Relaxed structures: P63/mmc MoTe2(0001) on Fd-3m C(100)

3 cells of MoTe2(0001) on 5 of C(100), with [11-20] along [001]; the film is strained by +0.4% and −3.4% in the plane and +1.4% along its normal. The learned potential PET-MAD placed the film on the substrate, for up to three pairs of terminations. DFT then relaxed up to 6 Å on each side of the interface, with the rest of the substrate held and the rest of the film rigid, and the same atoms of each slab alone.

The strained slab of P63/mmc MoTe2(0001) alone (12 Mo and 24 Te atoms), relaxed in r2SCAN+rVV10:
36
Lattice="2.5165 2.5165 0 -7.5494 5.0329 0 0 0 38.4" pbc="T T F"
Te 1.419 2.281 6.65
Te -1.936 3.12 6.65
Te -5.291 3.959 6.65
Mo -0.528 1.71 8.459
Mo -1.367 5.065 8.459
Mo -4.723 5.904 8.459
Te 1.419 2.281 10.273
Te -1.936 3.12 10.273
Te -5.291 3.959 10.273
Te -0.513 1.697 13.78
Te -1.352 5.053 13.78
Te -4.707 5.891 13.78
Mo 1.434 2.268 15.596
Mo -1.921 3.107 15.596
Mo -5.277 3.945 15.596
Te -0.513 1.697 17.412
Te -1.352 5.052 17.412
Te -4.707 5.891 17.412
Te 1.43 2.27 20.997
Te -1.925 3.109 20.997
Te -5.281 3.947 20.997
Mo -0.518 1.699 22.813
Mo -1.357 5.054 22.813
Mo -4.712 5.893 22.813
Te 1.429 2.27 24.629
Te -1.926 3.109 24.629
Te -5.281 3.948 24.629
Te -0.505 1.687 28.128
Te -1.344 5.042 28.128
Te -4.699 5.881 28.128
Mo 1.44 2.259 29.942
Mo -1.915 3.098 29.942
Mo -5.271 3.936 29.942
Te -0.505 1.687 31.75
Te -1.343 5.042 31.75
Te -4.699 5.881 31.75
